Relaxed crystal structures

Sc4NiGe8 (Pmm2), relaxed in PBEsol:
{"group": "Pmm2", "cell": {"a": 3.824, "b": 3.878, "c": 15.134}, "sites": [["Sc", "1a", 0, 0, 0], ["Sc", "1b", 0, 0.5, 0.4872], ["Sc", "1c", 0.5, 0, 0.1996], ["Sc", "1d", 0.5, 0.5, 0.6983], ["Ni", "1a", 0, 0, 0.7799], ["Ge", "1a", 0, 0, 0.344], ["Ge", "1a", 0, 0, 0.6318], ["Ge", "1b", 0, 0.5, 0.1611], ["Ge", "1b", 0, 0.5, 0.8624], ["Ge", "1c", 0.5, 0, 0.5233], ["Ge", "1c", 0.5, 0, 0.8645], ["Ge", "1d", 0.5, 0.5, 0.048], ["Ge", "1d", 0.5, 0.5, 0.3415]]}

Sc2TcGe2 (P4/mbm), relaxed in r2SCAN:
{"group": "P4/mbm", "cell": {"a": 6.681, "c": 3.89}, "sites": [["Sc", "4g", 0.1752, 0.6752, 0], ["Tc", "2b", 0, 0, 0.5], ["Ge", "4h", 0.3678, 0.8678, 0.5]]}

Sc2TcGe2 (C2/m), relaxed in r2SCAN:
{"group": "C2/m", "cell": {"a": 10.459, "b": 4.073, "c": 9.731, "beta": 117.55}, "sites": [["Sc", "4i", -0.0026, 0, 0.3256], ["Sc", "4i", 0.1817, 0, 0.1125], ["Tc", "4i", 0.2756, 0, 0.6345], ["Ge", "4i", 0.363, 0, 0.4339], ["Ge", "4i", 0.4823, 0, 0.1204]]}

Sc2RuGe2 (P4/mbm), relaxed in r2SCAN:
{"group": "P4/mbm", "cell": {"a": 6.568, "c": 3.996}, "sites": [["Sc", "4g", 0.1727, 0.6727, 0], ["Ru", "2b", 0, 0, 0.5], ["Ge", "4h", 0.3651, 0.8651, 0.5]]}

Sc2CrGe2 (P4/mbm), no spin, relaxed in r2SCAN:
{"group": "P4/mbm", "cell": {"a": 6.611, "c": 3.947}, "sites": [["Sc", "4g", 0.1749, 0.6749, 0], ["Cr", "2b", 0, 0, 0.5], ["Ge", "4h", 0.364, 0.864, 0.5]]}

Sc2MoGe2 (P4/mbm), relaxed in r2SCAN:
{"group": "P4/mbm", "cell": {"a": 6.825, "c": 3.866}, "sites": [["Sc", "4g", 0.1739, 0.6739, 0], ["Mo", "2b", 0, 0, 0.5], ["Ge", "4h", 0.3672, 0.8672, 0.5]]}

Sc2MoGe2 (P4/mbm), no spin, relaxed in r2SCAN:
{"group": "P4/mbm", "cell": {"a": 6.812, "c": 3.85}, "sites": [["Sc", "4g", 0.1756, 0.6756, 0], ["Mo", "2b", 0, 0, 0.5], ["Ge", "4h", 0.3679, 0.8679, 0.5]]}
